Relaxed structures: F-43m GaAs(110) on Pm-3m SrZrO3(100)

3 cells of GaAs(110) on 4 of SrZrO3(100), with [001] along [011]; the film is strained by +3.6% and −2.3% in the plane and −0.7% along its normal. The learned potential PET-MAD placed the film on the substrate, for up to three pairs of terminations. DFT then relaxed up to 6 Å on each side of the interface, with the rest of the substrate held and the rest of the film rigid, and the same atoms of each slab alone.

The interface (36 As, 36 Ga, 60 O, 20 Sr and 20 Zr atoms), relaxed in r2SCAN+rVV10:
172
Lattice="4.1398 4.1398 0 -8.2797 8.2797 0 0 0 57.6" pbc="T T F"
O 2.052 2.053 7.275
O -2.088 6.193 7.275
O 2.052 6.193 7.275
O -2.088 10.333 7.275
Sr 0.012 0.011 7.586
Sr -4.128 4.151 7.586
Sr 0.012 4.151 7.586
Sr -4.128 8.29 7.586
Zr 2.069 2.069 9.3
Zr -2.071 6.209 9.3
Zr 2.069 6.209 9.3
Zr -2.071 10.349 9.3
O -0.002 2.063 9.357
O -2.073 4.137 9.357
O 2.067 4.137 9.357
O -4.142 6.203 9.357
O -0.002 6.203 9.357
O -6.213 8.277 9.357
O -2.073 8.277 9.357
O -4.142 10.342 9.357
O 2.069 2.069 11.432
O -2.07 6.209 11.432
O 2.069 6.209 11.432
O -2.07 10.348 11.432
Sr 0 4.137 11.492
Sr -4.14 8.277 11.492
Sr 0 8.277 11.492
Sr -4.14 12.417 11.492
Zr -2.07 2.07 13.488
O 0 2.07 13.488
Zr 2.07 2.07 13.488
O -2.07 4.14 13.488
O 2.07 4.14 13.488
Zr -6.21 6.21 13.488
O -4.14 6.21 13.488
Zr -2.07 6.21 13.488
O 0 6.21 13.488
O -6.21 8.28 13.488
O -2.07 8.28 13.488
O -4.14 10.35 13.488
Sr 0 0 15.558
O -2.07 2.07 15.558
O 2.07 2.07 15.558
Sr -4.14 4.14 15.558
Sr 0 4.14 15.558
O -6.21 6.21 15.558
O -2.07 6.21 15.558
Sr -4.14 8.28 15.558
Zr -2.07 2.07 17.628
O 0 2.07 17.628
Zr 2.07 2.07 17.628
O -2.07 4.14 17.628
O 2.07 4.14 17.628
Zr -6.21 6.21 17.628
O -4.14 6.21 17.628
Zr -2.07 6.21 17.628
O 0 6.21 17.628
O -6.21 8.28 17.628
O -2.07 8.28 17.628
O -4.14 10.35 17.628
Sr 0 0 19.697
O -2.07 2.07 19.697
O 2.07 2.07 19.697
Sr -4.14 4.14 19.697
Sr 0 4.14 19.697
O -6.21 6.21 19.697
O -2.07 6.21 19.697
Sr -4.14 8.28 19.697
O -0.005 5.766 21.587
O -1.605 8.276 21.59
O -4.13 9.91 21.647
Zr 2.059 2.069 21.744
O 2.477 4.149 21.687
Zr 2.037 6.199 21.75
O -0.017 2.446 21.831
O -2.435 4.16 21.832
Zr -2.025 6.249 21.754
O -6.586 8.247 21.834
Zr -2.088 10.314 21.753
O -4.12 6.576 21.898
Sr -4.126 4.231 23.749
O -5.957 10.488 23.747
Sr 4.053 4.067 23.841
Sr -0.001 4.175 23.815
O 1.593 6.138 23.819
Sr -4.219 8.357 23.819
O -2.197 9.891 23.84
O -1.683 6.517 23.875
O -0.04 2.027 25.172
O -6.289 8.249 25.237
O -2.046 4.162 25.415
O -4.126 6.253 25.403
Zr 2.009 2.049 25.72
Zr -2.015 2.057 25.739
O 2.056 4.131 25.681
Zr -2.154 6.155 25.818
Zr -6.264 6.282 25.775
O -4.165 10.363 25.789
O 0.086 6.086 26.517
O -2.18 8.343 26.52
As 0.123 2.881 28.191
As -5.351 8.312 28.206
Ga -0.207 5.339 28.264
Ga -2.894 8.026 28.287
As -2.612 5.615 28.45
Ga -5.914 10.562 28.875
As 0.918 6.359 30.23
As -1.854 9.126 30.246
Ga -0.81 1.936 30.267
Ga -6.272 7.397 30.289
As -4.571 11.916 30.326
Ga -3.593 4.618 30.376
Ga -0.104 5.339 32.241
Ga -2.874 8.101 32.249
As 0.216 2.913 32.275
As -2.531 5.676 32.302
As -5.297 8.432 32.286
Ga -5.643 10.853 32.299
Ga -0.806 1.885 34.254
Ga -3.566 4.645 34.254
As 0.911 6.361 34.254
Ga -6.326 7.404 34.254
As -1.849 9.121 34.254
As -4.609 11.881 34.254
As 0.221 2.911 36.237
Ga -0.116 5.335 36.236
As -2.539 5.671 36.237
Ga -2.876 8.095 36.236
As -5.298 8.431 36.237
Ga -5.636 10.854 36.236
Ga -0.806 1.885 38.219
Ga -3.566 4.645 38.219
As 0.911 6.361 38.22
Ga -6.326 7.404 38.219
As -1.849 9.121 38.22
As -4.609 11.881 38.22
As 0.221 2.911 40.203
Ga -0.116 5.335 40.202
As -2.539 5.671 40.203
Ga -2.876 8.095 40.202
As -5.298 8.431 40.203
Ga -5.636 10.854 40.202
Ga -0.806 1.885 42.185
Ga -3.566 4.645 42.185
As 0.911 6.361 42.185
Ga -6.326 7.404 42.185
As -1.849 9.121 42.185
As -4.609 11.881 42.185
As 0.221 2.911 44.168
Ga -0.116 5.335 44.168
As -2.539 5.671 44.168
Ga -2.876 8.095 44.168
As -5.298 8.431 44.168
Ga -5.636 10.854 44.168
Ga -0.814 1.873 46.133
Ga -3.574 4.633 46.133
Ga -6.334 7.393 46.133
As 0.895 6.342 46.164
As -1.865 9.101 46.164
As -4.625 11.861 46.164
As 0.232 2.916 48.116
As -2.527 5.676 48.116
As -5.287 8.435 48.116
Ga -0.102 5.34 48.214
Ga -2.862 8.1 48.214
Ga -5.622 10.86 48.214
Ga -1.091 1.596 49.653
Ga -3.851 4.356 49.653
Ga -6.611 7.116 49.653
As 0.799 6.245 50.333
As -1.961 9.005 50.333
As -4.721 11.765 50.333

The strained slab of F-43m GaAs(110) alone (36 As and 36 Ga atoms), relaxed in r2SCAN+rVV10:
72
Lattice="4.1398 4.1398 0 -8.2797 8.2797 0 0 0 35.84" pbc="T T F"
As 0.104 2.794 6.799
As -2.656 5.554 6.799
As -5.416 8.314 6.799
Ga -0.407 5.044 7.477
Ga -3.167 7.804 7.477
Ga -5.927 10.564 7.475
Ga -0.797 1.89 8.916
Ga -3.557 4.649 8.916
Ga -6.317 7.409 8.916
As 0.917 6.364 9.013
As -1.843 9.124 9.013
As -4.603 11.884 9.013
As 0.201 2.891 10.967
Ga -0.128 5.323 10.997
As -2.559 5.651 10.967
Ga -2.888 8.083 10.997
As -5.319 8.412 10.967
Ga -5.648 10.842 10.998
Ga -0.811 1.884 12.962
Ga -3.571 4.644 12.962
As 0.906 6.36 12.962
Ga -6.331 7.404 12.962
As -1.854 9.12 12.962
As -4.614 11.88 12.962
As 0.216 2.91 14.945
Ga -0.121 5.334 14.945
As -2.543 5.67 14.945
Ga -2.881 8.094 14.945
As -5.303 8.43 14.945
Ga -5.641 10.853 14.945
Ga -0.811 1.884 16.928
Ga -3.571 4.644 16.928
As 0.906 6.36 16.928
Ga -6.331 7.404 16.928
As -1.854 9.12 16.928
As -4.614 11.88 16.928
As 0.216 2.91 18.911
Ga -0.121 5.334 18.911
As -2.543 5.67 18.911
Ga -2.881 8.094 18.911
As -5.303 8.43 18.911
Ga -5.641 10.853 18.911
Ga -0.811 1.884 20.894
Ga -3.571 4.644 20.894
As 0.906 6.36 20.894
Ga -6.331 7.404 20.894
As -1.854 9.12 20.894
As -4.614 11.88 20.894
As 0.216 2.91 22.877
Ga -0.121 5.334 22.877
As -2.543 5.67 22.877
Ga -2.881 8.094 22.877
As -5.303 8.43 22.877
Ga -5.641 10.853 22.877
Ga -0.819 1.872 24.841
Ga -3.579 4.632 24.841
Ga -6.339 7.391 24.841
As 0.89 6.341 24.872
As -1.869 9.101 24.872
As -4.629 11.86 24.872
As 0.228 2.915 26.824
As -2.532 5.675 26.824
As -5.292 8.434 26.824
Ga -0.107 5.339 26.922
Ga -2.867 8.099 26.922
Ga -5.627 10.859 26.922
Ga -1.096 1.595 28.362
Ga -3.856 4.355 28.362
Ga -6.616 7.115 28.362
As 0.794 6.244 29.041
As -1.966 9.004 29.041
As -4.726 11.764 29.041

The interface (36 As, 36 Ga, 60 O, 20 Sr and 20 Zr atoms), relaxed in r2SCAN+rVV10:
172
Lattice="4.1398 4.1398 0 -8.2797 8.2797 0 0 0 57.6" pbc="T T F"
O 0.002 2.064 7.295
O -2.065 4.136 7.294
O 2.075 4.136 7.294
O -4.138 6.204 7.295
Zr -2.072 6.205 7.282
O 0.002 6.204 7.295
Zr 2.068 6.205 7.282
O -6.204 8.276 7.294
O -2.064 8.276 7.294
Zr -6.212 10.345 7.282
O -4.138 10.344 7.295
Zr -2.072 10.345 7.282
Sr -0.008 4.134 9.115
Sr 4.132 4.134 9.115
Sr -4.148 8.274 9.115
Sr -0.008 8.274 9.115
O -2.065 2.068 9.235
O -6.205 6.208 9.235
O -2.065 6.208 9.235
O -6.205 10.348 9.235
Zr -2.069 2.069 11.327
O 0.004 2.07 11.322
Zr 2.07 2.069 11.327
O -2.056 4.139 11.324
O 2.084 4.139 11.324
Zr -6.209 6.209 11.327
O -4.136 6.21 11.322
Zr -2.069 6.209 11.327
O 0.004 6.21 11.322
O -6.196 8.279 11.324
O -2.056 8.279 11.324
O -4.136 10.35 11.322
Sr 0 0 13.373
O -2.07 2.07 13.373
O 2.07 2.07 13.373
Sr -4.14 4.14 13.373
Sr 0 4.14 13.373
O -6.21 6.21 13.373
O -2.07 6.21 13.373
Sr -4.14 8.28 13.373
Zr -2.07 2.07 15.442
O 0 2.07 15.442
Zr 2.07 2.07 15.442
O -2.07 4.14 15.442
O 2.07 4.14 15.442
Zr -6.21 6.21 15.442
O -4.14 6.21 15.442
Zr -2.07 6.21 15.442
O 0 6.21 15.442
O -6.21 8.28 15.442
O -2.07 8.28 15.442
O -4.14 10.35 15.442
Sr 0 0 17.512
O -2.07 2.07 17.512
O 2.07 2.07 17.512
Sr -4.14 4.14 17.512
Sr 0 4.14 17.512
O -6.21 6.21 17.512
O -2.07 6.21 17.512
Sr -4.14 8.28 17.512
Zr -2.07 2.07 19.582
O 0 2.07 19.582
Zr 2.07 2.07 19.582
O -2.07 4.14 19.582
O 2.07 4.14 19.582
Zr -6.21 6.21 19.582
O -4.14 6.21 19.582
Zr -2.07 6.21 19.582
O 0 6.21 19.582
O -6.21 8.28 19.582
O -2.07 8.28 19.582
O -4.14 10.35 19.582
Sr -4.019 4.144 21.579
Sr -0.08 4.083 21.556
O -2.234 6.002 21.597
O -6.217 6.502 21.643
Sr -4.132 8.217 21.593
Sr -8.211 8.297 21.602
O 1.876 1.965 21.738
O -1.87 2.186 21.653
O -1.667 8.292 23.3
O 0.002 5.808 23.386
O 2.548 4.114 23.613
Zr -2.076 6.285 23.643
O -4.154 9.936 23.563
Zr -6.221 6.235 23.749
O -4.137 6.634 23.71
Zr 2.092 2.105 23.756
O -2.408 4.145 23.839
Zr 2.02 6.211 23.755
O 0.036 2.415 24.076
O -6.542 8.321 24.099
Sr -0.235 4.427 25.543
Sr -4.048 8.373 25.515
O -1.788 6.469 25.627
Sr -0.15 8.27 25.577
O -2.083 9.774 25.635
Sr -0.216 0.254 25.706
O 1.684 5.9 25.691
O -5.649 10.584 26.129
Ga -5.976 10.282 27.953
As -0.092 2.451 28.175
As -5.62 7.858 28.169
As -2.819 5.152 28.287
Ga -0.576 4.653 28.943
Ga -3.375 7.409 28.864
As -4.863 11.416 30.048
Ga -0.937 1.416 30.226
Ga -6.588 7.05 30.249
Ga -3.793 4.213 30.326
As -2.058 8.756 30.345
As 0.775 5.959 30.389
Ga -5.817 10.474 32.172
As 0.021 2.458 32.251
Ga -0.338 4.873 32.312
As -2.757 5.257 32.292
Ga -3.126 7.676 32.297
As -5.545 8.031 32.256
Ga -1.023 1.467 34.243
Ga -3.783 4.227 34.243
As 0.694 5.943 34.243
Ga -6.543 6.987 34.243
As -2.066 8.703 34.243
As -4.826 11.463 34.243
As 0.004 2.494 36.226
Ga -0.333 4.917 36.226
As -2.756 5.253 36.226
Ga -3.093 7.676 36.226
As -5.516 8.013 36.226
Ga -5.853 10.436 36.226
Ga -1.023 1.467 38.209
Ga -3.783 4.227 38.209
As 0.694 5.943 38.209
Ga -6.543 6.987 38.209
As -2.066 8.703 38.209
As -4.826 11.463 38.209
As 0.004 2.494 40.192
Ga -0.333 4.917 40.192
As -2.756 5.253 40.192
Ga -3.093 7.676 40.192
As -5.516 8.013 40.192
Ga -5.853 10.436 40.192
Ga -1.023 1.467 42.175
Ga -3.783 4.227 42.175
As 0.694 5.943 42.175
Ga -6.543 6.987 42.175
As -2.066 8.703 42.175
As -4.826 11.463 42.175
As 0.004 2.494 44.158
Ga -0.333 4.917 44.158
As -2.756 5.253 44.158
Ga -3.093 7.676 44.158
As -5.516 8.013 44.158
Ga -5.853 10.436 44.158
Ga -1.031 1.455 46.123
Ga -3.791 4.215 46.123
Ga -6.551 6.975 46.123
As 0.678 5.924 46.153
As -2.081 8.683 46.153
As -4.841 11.443 46.153
As 0.016 2.498 48.106
As -2.744 5.258 48.106
As -5.504 8.018 48.106
Ga -0.319 4.922 48.204
Ga -3.079 7.682 48.204
Ga -5.839 10.442 48.204
Ga 2.831 5.318 49.643
Ga 0.071 8.078 49.643
Ga -2.688 10.838 49.643
As 0.582 5.827 50.323
As -2.178 8.587 50.323
As -4.938 11.347 50.323
